Relaxed surfaces of GeCdAl2As4 (P-42m)

Miller indices refer to the conventional cell with roughly a = 5.8 Å, c = 5.7 Å. A slab's termination, or an adsorbate's site, needn't be the most stable one. Unless it was free, the lattice is the bulk crystal's, which may come from another functional.

A (110) slab (6 Al, 12 As, 3 Cd and 3 Ge atoms), relaxed in r2SCAN with the first 8 atoms held:
24
Lattice="5.6936 0 0 0 8.2155 0 0 0 24.7126" pbc="T T F"
As 1.471 4.108 11.298
As 1.471 0 11.424
Al 2.847 2.054 11.361
Al 2.847 6.162 11.361
Ge 0 0 13.415
As 4.223 1.991 13.415
Cd 0 4.108 13.415
As 4.223 6.225 13.415
As 1.593 0 6.807
As 1.153 4.108 7.163
Al 2.463 2.062 7.707
Al 2.463 6.154 7.707
Cd 0.203 0 9.072
As 4.275 2.07 9.335
Ge 5.652 4.108 9.316
As 4.275 6.145 9.335
As 1.465 0 15.429
Al 2.89 2.016 15.513
As 1.546 4.108 15.518
Al 2.89 6.199 15.513
Ge 5.305 4.108 16.921
Cd 5.267 0 17.182
As 4.068 2.233 17.683
As 4.068 5.983 17.683

A (101) slab (6 Al, 12 As, 3 Cd and 3 Ge atoms), relaxed in r2SCAN with the first 8 atoms held:
24
Lattice="5.8092 0 0 0 8.1342 0 0 0 24.6134" pbc="T T F"
Al 0 3.904 11.321
As 4.402 5.936 11.256
Ge 0 7.971 11.321
As 4.402 1.871 11.387
Al 2.905 1.829 13.355
As 1.408 3.798 13.352
Cd 2.905 5.896 13.355
As 1.408 7.995 13.357
As 4.49 1.976 6.808
As 4.187 5.946 7.074
Ge 5.462 3.959 7.738
Al 5.416 8.01 7.727
Cd 3.07 1.886 9.118
As 1.467 3.957 9.32
Al 2.914 5.972 9.257
As 1.443 7.956 9.289
As 4.401 1.789 15.342
Ge 0.003 3.807 15.414
As 4.453 5.867 15.445
Al 0.068 7.917 15.476
Al 2.47 5.844 16.842
Cd 2.532 1.847 17.115
As 1.119 3.962 17.551
As 1.287 7.777 17.559

A (001) slab (12 Al, 24 As, 6 Cd and 6 Ge atoms), relaxed in r2SCAN with the first 24 atoms held:
48
Lattice="8.2155 0 0 0 8.2155 0 0 0 29.99" pbc="T T F"
As 0 1.991 11.413
As 4.108 2.117 11.413
As 4.108 6.098 11.413
As 0 6.225 11.413
Ge 0 0 12.884
Cd 4.108 0 12.884
Cd 0 4.108 12.884
Ge 4.108 4.108 12.884
As 1.991 0 14.355
As 6.225 0 14.355
As 2.117 4.108 14.355
As 6.098 4.108 14.355
Al 2.054 2.054 15.73
Al 6.162 2.054 15.73
Al 2.054 6.162 15.73
Al 6.162 6.162 15.73
As 0 1.991 17.106
As 4.108 2.117 17.106
As 4.108 6.098 17.106
As 0 6.225 17.106
Ge 0 0 18.577
Cd 4.108 0 18.577
Cd 0 4.108 18.577
Ge 4.108 4.108 18.577
Ge 0 0.052 6.973
Cd 0 2.672 7.341
Cd 4.108 0.542 7.575
Ge 4.108 3.261 7.876
As 1.981 4.132 8.575
As 6.235 4.132 8.575
As 1.893 8.175 8.642
As 6.323 8.175 8.642
Al 2.043 2.016 10.038
Al 6.172 2.016 10.038
Al 2.053 6.155 10.035
Al 6.163 6.155 10.035
As 1.895 0.001 20.057
As 6.32 0.001 20.057
As 2.213 4.109 20.061
As 6.003 4.109 20.061
Al 2.032 2.058 21.436
Al 6.184 2.058 21.436
Al 2.033 6.16 21.437
Al 6.182 6.16 21.437
As 4.108 1.202 22.605
As 4.108 7.011 22.612
As 0 2.892 22.667
As 0 5.324 22.664

A (211) slab (10 Al, 20 As, 5 Cd and 5 Ge atoms), relaxed in r2SCAN with the first 16 atoms held:
40
Lattice="8.1342 0 0 0.1635 9.9943 0 0 0 25.0174" pbc="T T F"
As 0.188 0.766 10.699
As 4.125 0.77 10.702
Ge 0.163 3.241 10.737
Al 4.231 3.241 10.737
As 6.347 7.315 11.917
Al 2.32 9.892 11.919
Cd 6.387 9.892 11.919
As 2.277 7.421 11.993
As 0.139 4.079 13.065
As 4.337 4.075 13.062
Al 0.245 6.55 13.1
Ge 4.312 6.55 13.1
As 2.198 0.629 14.281
Cd 2.238 3.207 14.282
Al 6.305 3.207 14.282
As 6.263 0.736 14.356
As 6.242 0.219 6.663
As 2.233 0.445 6.974
Cd 6.178 2.447 7.751
Ge 4.427 9.299 7.78
Al 0.276 9.469 8.008
As 4.463 6.989 8.07
As 0.168 7.127 8.183
Al 2.272 1.444 9.137
As 2.155 3.875 9.461
Cd 2.317 6.667 9.453
Al 6.394 6.65 9.491
As 6.272 4.123 9.628
As 0.256 7.435 15.461
As 4.367 7.45 15.457
Ge 0.409 9.93 15.497
Al 4.308 9.956 15.577
Al 2.316 6.431 16.134
Cd 6.368 6.142 16.433
As 6.281 3.621 16.737
As 2.366 4.181 16.893
Al 0.4 2.859 17.149
As 0.931 0.58 17.813
As 3.426 0.576 17.873
Ge 4.182 3 18.215
